Relaxed structures from a DFT study of the reaction P (adatom) + Ge (top layer) → P (top layer) + Ge (adatom) (an adatom's exchange into the top layer) on clean Si(001)-2×1, with its top layer of Ge

They can include metastable forms and reference structures, such as a clean host or a free molecule. Learned potentials proposed many of the starting structures, and made any amorphous part.

A slab (Ge16H32PSi96, net moment 1 μB), relaxed in r2SCAN+rVV10 with the first 64 atoms held:
145
Lattice="15.3748 0 0 0 15.3748 0 0 0 22.5" pbc="T T F"
H 1.922 0.789 6
H 5.766 0.789 6
H 9.609 0.789 6
H 13.453 0.789 6
H 1.922 3.055 6
H 5.766 3.055 6
H 9.609 3.055 6
H 13.453 3.055 6
H 1.922 4.633 6
H 5.766 4.633 6
H 9.609 4.633 6
H 13.453 4.633 6
H 1.922 6.899 6
H 5.766 6.899 6
H 9.609 6.899 6
H 13.453 6.899 6
H 1.922 8.476 6
H 5.766 8.476 6
H 9.609 8.476 6
H 13.453 8.476 6
H 1.922 10.742 6
H 5.766 10.742 6
H 9.609 10.742 6
H 13.453 10.742 6
H 1.922 12.32 6
H 5.766 12.32 6
H 9.609 12.32 6
H 13.453 12.32 6
H 1.922 14.586 6
H 5.766 14.586 6
H 9.609 14.586 6
H 13.453 14.586 6
Si 1.922 1.922 6.968
Si 5.766 1.922 6.968
Si 9.609 1.922 6.968
Si 13.453 1.922 6.968
Si 1.922 5.766 6.968
Si 5.766 5.766 6.968
Si 9.609 5.766 6.968
Si 13.453 5.766 6.968
Si 1.922 9.609 6.968
Si 5.766 9.609 6.968
Si 9.609 9.609 6.968
Si 13.453 9.609 6.968
Si 1.922 13.453 6.968
Si 5.766 13.453 6.968
Si 9.609 13.453 6.968
Si 13.453 13.453 6.968
Si 0 1.922 8.327
Si 3.844 1.922 8.327
Si 7.687 1.922 8.327
Si 11.531 1.922 8.327
Si 0 5.766 8.327
Si 3.844 5.766 8.327
Si 7.687 5.766 8.327
Si 11.531 5.766 8.327
Si 0 9.609 8.327
Si 3.844 9.609 8.327
Si 7.687 9.609 8.327
Si 11.531 9.609 8.327
Si 0 13.453 8.327
Si 3.844 13.453 8.327
Si 7.687 13.453 8.327
Si 11.531 13.453 8.327
Si 15.358 0.001 9.688
Si 3.863 3.843 9.69
Si 7.649 3.847 9.695
Si 11.546 3.843 9.686
Si 15.316 3.85 9.695
Si 3.881 7.682 9.67
Si 7.668 7.684 9.677
Si 11.584 7.686 9.671
Si 15.367 7.68 9.676
Si 3.862 11.532 9.688
Si 7.635 11.538 9.678
Si 11.548 11.535 9.678
Si 15.329 11.536 9.681
Si 3.901 15.37 9.692
Si 7.671 15.373 9.684
Si 11.573 15.373 9.691
Si 9.636 7.682 10.941
Si 9.586 11.561 10.946
Si 1.946 0 10.966
Si 9.617 0 10.974
Si 1.898 3.843 10.965
Si 9.604 3.85 10.983
Si 1.942 7.683 10.965
Si 1.902 11.53 10.965
Si 13.47 0.013 11.127
Si 5.751 3.835 11.13
Si 13.413 3.863 11.143
Si 5.767 7.661 11.09
Si 13.48 7.671 11.093
Si 5.751 11.52 11.126
Si 13.432 11.547 11.11
Si 5.802 15.355 11.138
Si 9.567 9.627 12.218
Si 1.922 1.921 12.304
Si 9.61 1.921 12.309
Si 1.915 5.763 12.304
Si 9.604 5.788 12.304
Si 1.914 9.607 12.3
Si 1.93 13.452 12.301
Si 9.638 13.451 12.321
Si 13.479 9.591 12.449
Si 5.773 1.907 12.525
Si 13.444 1.937 12.53
Si 5.771 5.764 12.518
Si 5.733 9.572 12.48
Si 13.45 13.466 12.525
Si 13.424 5.798 12.555
Si 5.787 13.423 12.55
Si 11.435 9.623 13.606
Si 7.751 9.449 13.679
Si 3.772 1.789 13.796
Si 11.445 1.837 13.809
Si 7.768 2.039 13.806
Si 0.072 2.054 13.798
Si 0.065 5.64 13.799
Si 7.794 5.764 13.761
Si 3.771 5.893 13.791
Si 3.762 9.465 13.791
Si 0.06 9.733 13.785
Si 0.077 13.327 13.789
Si 7.81 13.313 13.839
Si 3.775 13.573 13.803
Si 11.447 13.622 13.81
Si 11.409 5.92 13.868
Ge 0.936 0.002 14.606
Ge 2.912 3.843 14.604
Ge 10.523 3.867 14.647
Ge 0.932 7.689 14.605
Ge 2.906 11.519 14.602
Ge 8.68 0 14.673
Ge 11.049 11.546 14.904
P 8.117 7.653 15.002
Ge 10.531 7.895 15.097
Ge 8.273 11.292 15.14
Ge 11.065 0.036 15.435
Ge 0.528 3.846 15.409
Ge 8.143 3.912 15.361
Ge 3.314 7.681 15.412
Ge 0.515 11.527 15.399
Ge 3.319 15.372 15.411
Ge 10.002 10.208 16.639
